Relaxed structures: amorphous As27In19Se54

A learned potential made each cell by melting and quenching, and DFT then relaxed it at 0 K.

A cell of the glass, with its volume free (As27In19Se54), relaxed in r2SCAN+rVV10:
100
Lattice="14.3415 0 0 0 14.3415 0 0 0 14.3415" pbc="T T T"
As 5.39 5.018 0.043
Se 9.552 8.456 0.034
As 5.216 2.543 0.064
As 11.289 11.574 0.555
Se 8.944 11.887 0.89
As 8.674 6.478 1.062
As 11.525 9.172 1.202
In 9.522 0.001 1.426
Se 2.02 9.334 1.652
As 13.523 0.547 2.077
Se 13.32 2.925 2.082
Se 5.797 10.468 2.231
In 1.321 11.863 2.232
Se 2.932 14.049 2.187
As 10.626 5.734 2.429
In 5.375 13.096 2.363
Se 7.201 0.776 2.57
Se 2.666 3.5 2.625
Se 9.684 3.547 2.79
Se 7.616 7.474 2.98
Se 11.451 0.019 3.258
As 0.724 8.181 3.321
Se 5.709 4.827 3.48
Se 13.482 11.467 3.575
In 3.873 9.307 3.824
As 4.513 2.829 3.911
Se 2.597 7.07 4.289
As 9.671 7.241 4.253
Se 9.245 11.017 4.267
In 11.813 2.605 4.403
In 0.775 3.433 4.369
In 7.88 3.989 4.662
Se 13.013 5.163 4.769
As 7.759 0.067 4.87
As 0.357 10.017 5.031
Se 2.446 11.222 4.978
Se 5.717 13.096 5.161
Se 14.233 1.164 5.325
Se 5.909 8.648 5.633
In 7.158 10.945 5.804
As 11.011 11.159 5.879
Se 8.938 5.9 6.025
Se 7.11 1.968 6.159
As 4.179 3.202 6.466
Se 10.849 13.466 6.479
Se 2 4.183 6.699
Se 10.628 2.56 6.753
As 13.443 5.472 7.092
Se 3.839 1.019 7.306
In 1.275 1.463 7.519
Se 11.705 7.173 7.622
As 9.891 10.074 7.81
Se 4.321 11.334 8.036
Se 0.595 13.064 7.981
In 4.93 8.742 8.071
Se 1.043 8.865 8.24
Se 8.141 11.726 8.188
As 12.062 3.639 8.287
In 12.37 13.216 8.53
As 10.428 5.474 8.894
In 1.809 11.146 9.216
Se 3.962 6.721 9.379
Se 11.499 10.843 9.414
Se 7.133 8.551 9.619
In 13.064 8.495 9.658
Se 0.727 2.529 9.805
Se 6.038 2.566 10.092
Se 14.314 6.039 10.073
As 5.11 12.023 10.225
Se 12.001 0.701 10.319
As 7.306 10.754 10.556
In 1.873 7.787 10.708
Se 7.988 14.016 10.916
As 0.379 0.576 11.131
As 7.975 2.032 11.345
As 10.9 5.59 11.342
Se 2.997 0.213 11.443
Se 11.013 7.95 11.377
Se 3.378 10.764 11.351
In 5.452 7.48 11.558
Se 0.155 9.666 11.688
As 13.25 4.803 11.836
Se 2.407 4.335 11.929
In 10.369 13.745 11.92
In 4.22 2.493 11.954
Se 6.608 5.299 12.37
Se 11.17 11.332 12.507
Se 6.586 9.533 13.006
Se 3.237 7.69 13.074
Se 0.085 1.743 13.247
In 12.865 8.395 13.353
Se 10.683 1.278 13.808
Se 7.437 2.036 13.778
Se 13.693 5.963 13.845
Se 5.485 12.83 13.895
In 2.864 13.602 13.854
As 2.92 5.467 13.958
Se 0.647 12.293 14.021
As 13.008 14.311 14.032
As 4.805 10.53 14.258

A cell of the glass, with its volume free (As27In19Se54), relaxed in r2SCAN+rVV10:
100
Lattice="13.9929 0 0 0 13.9929 0 0 0 13.9929" pbc="T T T"
In 4.378 10.814 0.108
Se 3.546 2.248 0.156
As 10.609 0.941 0.342
Se 2.608 8.642 0.254
Se 6.049 13.13 0.293
As 6.128 7.576 0.441
In 10.06 8.421 0.378
Se 12.364 12.059 0.405
In 0.41 10.14 0.556
Se 8.218 6.569 0.829
As 12.994 0.359 0.885
Se 2.293 12.216 0.981
Se 0.334 4.236 1.063
Se 12.747 7.873 1.115
In 8.207 11.611 1.237
Se 6.467 3.394 1.429
As 10.036 3.056 1.548
Se 6.173 9.688 1.702
As 2.405 3.369 1.98
As 4.915 0.104 2.179
Se 4.987 6.252 2.166
Se 9.681 13.645 2.159
In 3.104 8.05 2.716
Se 9.681 9.781 2.701
As 6.921 1.417 2.811
In 11.547 11.602 2.952
Se 1.554 1.589 3.349
Se 0.12 10.329 3.294
As 11.715 2.899 3.384
As 13.088 8.164 3.506
As 9.947 6.498 3.642
As 5.143 12.103 3.678
Se 1.055 6.745 3.77
Se 8.188 5.083 4.303
Se 11.834 5.122 4.394
Se 7.408 12.271 4.375
Se 10.007 1.959 4.741
In 6.017 6.766 4.721
Se 4.253 9 4.848
Se 6.086 2.28 4.9
In 3.559 1.51 5.015
Se 11.262 12.518 5.375
Se 0.89 12.487 5.565
Se 4.144 5.216 5.667
As 10.042 8.102 5.692
Se 4.109 13.009 5.691
As 0.902 3.677 5.935
As 12.986 11.064 6.133
In 2.569 7.241 6.165
Se 7.706 8.325 6.298
In 9.866 4.008 6.447
In 6.634 13.823 6.538
As 13.056 1.98 6.563
Se 2.51 2.501 7.284
Se 0.561 5.618 7.392
Se 10.707 6.557 7.431
Se 9.12 0.393 7.557
Se 1.282 9.091 7.622
Se 7.57 4.07 7.787
As 1.242 12.918 7.877
Se 6.371 11.486 8.043
Se 11.81 3.218 8.122
Se 4.728 8.266 8.225
In 8.2 6.553 8.297
As 3.279 10.247 8.277
As 0.37 1.182 8.505
Se 5.413 1.274 8.524
As 13.272 11.485 8.587
Se 10.313 10.187 8.843
As 12.136 13.601 8.893
In 8.715 12.2 9.035
In 7.903 1.872 9.497
Se 4.668 5.133 9.55
In 1.778 5.306 9.671
In 5.497 13.048 9.984
As 5.156 7.406 10.455
As 13.821 8.227 10.494
Se 7.518 7.491 10.589
Se 2.888 13.101 10.741
Se 13.139 4.786 10.835
As 2.844 10.526 10.827
Se 9.889 2.797 10.947
Se 2.465 3.022 10.943
Se 2.057 7.539 11.036
Se 11.273 13.316 11.022
Se 7.774 13.462 11.188
In 11.013 10.52 11.326
Se 5.118 10.368 11.576
Se 5.968 2.358 11.752
Se 13.673 10.25 11.842
As 4.408 4.217 11.851
Se 10.758 7.563 11.867
As 12.968 6.76 12.279
As 8.868 4.411 12.395
Se 13.826 0.733 12.603
In 0.384 3.359 12.664
Se 8.893 10.395 12.933
In 2.377 0.1 13.199
As 7.657 2.506 13.558
Se 10.868 4.522 13.836

A cell of the glass, with its volume free (As27In19Se54), relaxed in r2SCAN+rVV10:
100
Lattice="14.1061 0 0 0 14.1061 0 0 0 14.1061" pbc="T T T"
In 1.436 0.726 0.064
As 10.258 7.388 0.343
As 12.323 2.811 0.353
Se 9.142 9.555 0.673
Se 12.528 10.198 0.689
Se 3.947 11.005 0.738
As 0.854 10.703 0.909
Se 13.2 4.792 1.377
Se 2.685 7.027 1.489
Se 2.089 3.121 1.578
As 4.427 2.589 1.651
In 11.937 12.615 1.691
Se 9.188 5.971 1.913
Se 14.077 0.198 2.121
In 4.528 8.826 2.057
As 5.241 4.778 2.502
Se 6.366 11.844 2.818
As 7.727 13.778 2.83
In 11.181 4.739 3.037
Se 10.391 2.262 3.141
Se 6.715 7.825 3.053
Se 9.758 12.527 3.23
Se 7.247 3.708 3.275
Se 14.047 8.669 3.303
In 8.241 10.068 3.492
Se 4.135 1.062 3.579
As 1.784 7.201 3.822
In 1.508 1.684 3.872
Se 10.556 8.765 4.173
As 0.687 10.825 4.191
Se 12.675 11.906 4.2
As 12.116 1.366 4.513
Se 4.073 4.894 4.593
Se 3.32 8.9 4.645
Se 13.699 3.164 5.019
In 5.872 2.423 5.073
Se 7.697 0.361 5.186
In 5.309 7.166 5.239
Se 3.862 12.25 5.49
Se 11.508 5.685 5.576
As 9.608 7.264 5.841
Se 7.168 9.978 6.038
Se 0.955 13.968 5.975
In 11.807 10.158 6.174
In 6.332 12.446 6.173
Se 0.301 10.311 6.548
Se 11.083 1.363 6.706
Se 0.719 6.664 6.834
As 7.457 4.758 6.953
Se 10.287 12.116 7.023
As 2.967 13.498 7.302
In 10.834 3.862 7.466
In 13.898 1.633 7.642
Se 5.982 2.975 7.573
As 2.971 6.377 7.625
Se 6.357 6.82 7.586
Se 2.245 2.785 7.754
Se 10.482 8.354 7.814
Se 3.689 9.969 8.198
In 8.553 10.447 8.257
As 0.405 8.417 8.592
Se 7.193 12.919 8.634
Se 8.901 4.79 8.877
As 2.125 11.69 8.901
Se 12.795 3.482 9.188
As 2.805 4.486 9.268
In 11.249 12.772 9.339
As 2.748 8.087 9.454
As 13.101 6.632 9.555
Se 13.583 13.872 9.764
Se 6.962 9.263 10.111
Se 9.716 0.696 10.21
In 5.716 11.631 10.315
As 0.758 5.257 10.464
Se 3.44 12.815 10.584
Se 10.754 10.643 10.73
Se 5.9 2.582 10.991
In 12.067 1.674 11.065
As 5.717 4.978 11.539
Se 0.239 9.378 11.483
As 3.646 2.342 11.823
As 12.969 7.443 11.93
As 8.645 3.189 12.343
Se 8.887 6.824 12.433
In 12.618 11.363 12.404
In 8.889 13.75 12.523
Se 11.024 3.885 12.581
Se 14.074 2.423 12.747
As 0.868 6.123 12.658
In 7.467 9.432 12.728
As 3.596 9.702 12.849
Se 6.869 12.114 12.767
Se 3.923 4.477 13.086
Se 1 12.217 13.101
Se 3.902 0.52 13.348
As 7.45 5.117 13.399
Se 5.259 8.016 13.365
Se 11.413 13.633 13.368
As 1.513 8.556 13.706
Se 8.224 1.666 14.084

A cell of the glass, with its volume free (As27In19Se54), relaxed in r2SCAN+rVV10:
100
Lattice="14.1743 0 0 0 14.1743 0 0 0 14.1743" pbc="T T T"
Se 4.019 14.017 0.072
Se 5.862 10.855 0.36
As 1.31 1.869 0.469
Se 7.681 0.938 0.633
In 13.265 12.532 0.673
Se 1.981 7.385 0.912
Se 10.044 9.782 0.859
Se 10.619 4.29 1.015
As 3.526 10.492 1.046
Se 4.893 4.259 1.145
Se 10.975 13.868 1.324
In 7.582 9.097 1.468
In 12.131 2.025 1.604
Se 14.068 10.111 1.635
As 8.334 4.204 1.707
In 6.504 12.951 1.9
Se 0.439 0.325 2.057
As 3.869 8.234 2.111
Se 12.779 6.664 2.28
Se 1.657 4.282 2.535
As 8.645 1.935 2.66
As 4.147 13.91 2.692
Se 3.156 11.779 3.049
As 3.749 3.298 3.079
Se 8.493 12.009 3.189
As 13.054 8.761 3.281
In 11.275 5.141 3.79
Se 8.608 5.362 3.826
Se 7.021 8.262 3.847
Se 12.129 2.661 4.2
Se 2.665 8.56 4.173
As 10.838 9.345 4.202
Se 6.893 1.764 4.254
As 11.633 11.651 4.516
In 0.503 3.22 4.6
Se 4.48 5.121 4.575
As 5.904 10.221 4.61
Se 13.955 11.241 5.341
In 7.599 13.144 5.338
Se 4.987 13.292 5.521
In 6.755 4.146 5.56
As 14.131 8.898 5.59
Se 2.267 1.697 5.742
As 4.478 8.626 5.833
Se 0.858 5.456 5.974
Se 11.416 6.177 6.39
As 11.763 8.578 6.4
Se 9.685 14.033 6.499
Se 7.257 10.523 6.665
In 3.093 4.024 6.782
As 10.582 11.807 6.754
Se 7.562 6.342 7.158
Se 3.515 10.168 7.449
In 5.036 0.729 7.544
Se 13.038 2.343 7.533
As 12.594 12.907 7.73
Se 5.547 3.228 7.775
As 5.444 11.545 7.961
Se 9.419 2.903 8.109
Se 3.767 6.479 8.125
In 13.872 4.911 8.258
As 0.867 1.418 8.578
In 9.664 5.507 8.735
As 5.958 7.364 8.666
Se 0.242 7.611 8.913
Se 13.921 11.307 8.921
Se 1.892 3.509 9.239
Se 7.143 14.169 9.22
Se 3.479 13.895 9.38
Se 10.128 8.314 9.45
Se 11.08 13.491 9.55
In 11.469 1.923 9.669
Se 11.977 4.912 10.169
Se 6.045 10.594 10.222
In 7.966 2.441 10.318
In 2.342 6.9 10.319
As 8.352 11.278 10.517
In 12.43 7.495 10.582
Se 14.023 1.258 10.881
As 6.117 6.147 10.892
As 5.371 13.996 10.893
In 13.466 12.815 10.977
Se 8.258 5.108 11.054
Se 5.444 2.289 11.414
As 9.025 8.959 11.482
Se 3.546 8.559 11.9
Se 10.069 2.034 11.979
Se 1.885 5.222 12.236
As 6.657 8.223 12.17
Se 7.912 12.547 12.5
As 2.07 0.373 12.739
Se 11.814 11.72 12.662
In 10.193 13.748 12.946
Se 12.672 8.393 12.951
Se 1.195 12.368 12.956
As 3.486 6.568 13.401
As 10.395 7.995 13.496
Se 13.514 2.914 13.798
In 5.39 2.092 14.057
Se 7.125 6.973 14.14

A cell of the glass, with its volume free (As27In19Se54), relaxed in r2SCAN+rVV10:
100
Lattice="14.0373 0 0 0 14.0373 0 0 0 14.0373" pbc="T T T"
Se 9.704 8.388 0.073
Se 8.201 4.333 0.329
In 7.511 7.017 0.421
As 13.789 11.622 0.565
Se 13.518 7.856 0.666
As 0.013 0.082 1.042
Se 8.51 0.764 0.964
Se 4.597 5.296 1.022
In 13.789 5.289 1.026
As 6.011 3.402 1.153
Se 3.71 8.638 1.68
Se 4.353 12.974 1.711
Se 7.384 10.546 1.753
Se 10.945 11.525 2.147
In 6.964 13.1 2.113
Se 11.775 4.093 2.223
In 1.285 8.125 2.481
As 10.653 6.15 2.769
In 10.191 14.011 2.803
Se 1.666 5.493 3.003
Se 2.466 2.268 3.103
Se 7.359 7.358 3.07
In 4.28 10.721 3.068
Se 12.933 0.003 3.283
As 8.425 5.18 3.441
In 4.844 6.509 3.37
In 3.096 13.947 3.865
As 5.979 2.007 4.021
Se 9.865 2.42 4.279
Se 1.894 11.645 4.345
As 13.56 2.117 4.372
Se 10.223 8.909 4.557
Se 8.2 13.229 4.561
As 0.038 5.867 4.766
Se 0.133 8.284 4.81
Se 6.064 10.382 4.911
Se 5.438 4.176 5.029
As 11.049 6.75 5.186
As 7.919 1.419 5.464
In 3.045 3.004 5.63
Se 4.871 0.6 5.677
Se 3.885 7.306 5.673
As 11.609 1.765 5.9
As 8.987 5.478 5.872
Se 0.776 1.14 6.208
As 4.268 9.6 6.239
Se 1.579 5.152 6.51
Se 7.767 7.389 6.553
In 11.01 9.922 6.768
In 1.028 11.416 6.893
Se 12.519 12.141 6.868
Se 11.922 3.878 6.963
Se 9.009 11.445 7.567
In 0.36 3.239 8.02
Se 1.426 8.992 7.979
Se 9.507 0.92 8.319
Se 3.04 2.374 8.31
In 6.451 6.074 8.307
Se 5.425 9.292 8.392
Se 11.949 8.264 8.537
Se 6.619 3.457 8.72
Se 2.397 12.486 8.941
Se 6.096 13.552 8.921
Se 3.979 5.996 9.047
In 10.79 12.697 9.041
Se 10.076 5.438 9.343
In 10.808 2.93 9.448
As 13.629 9.683 9.416
In 7.189 11.095 9.615
Se 13.074 1.638 9.778
As 4.44 3.752 9.756
In 3.279 10.018 9.816
Se 0.889 4.878 10.172
As 7.981 0.763 10.325
Se 8.752 9.148 10.469
As 13.015 6.103 10.683
As 7.464 7.211 10.698
As 4.694 13.447 10.911
Se 8.857 12.722 11.176
In 1.059 12.995 11.193
Se 12.435 12.895 11.256
As 0.046 8.38 11.532
Se 2.151 1.374 11.604
As 9.397 5.906 11.562
Se 2.353 8.243 11.61
Se 5.154 11.176 11.594
Se 9.717 2.271 11.875
In 13.884 2.828 12.045
As 7.966 3.9 11.954
Se 5.865 7.253 12.451
Se 12.213 4.934 12.611
Se 6.061 0.471 12.712
As 12.194 10.997 12.805
As 5.009 2.678 12.984
Se 1.748 11.607 13.255
Se 1.702 4.055 13.577
As 8.428 10.35 13.608
Se 12.49 1.378 13.907
As 2.771 1.899 13.968
As 10.279 12.095 13.98
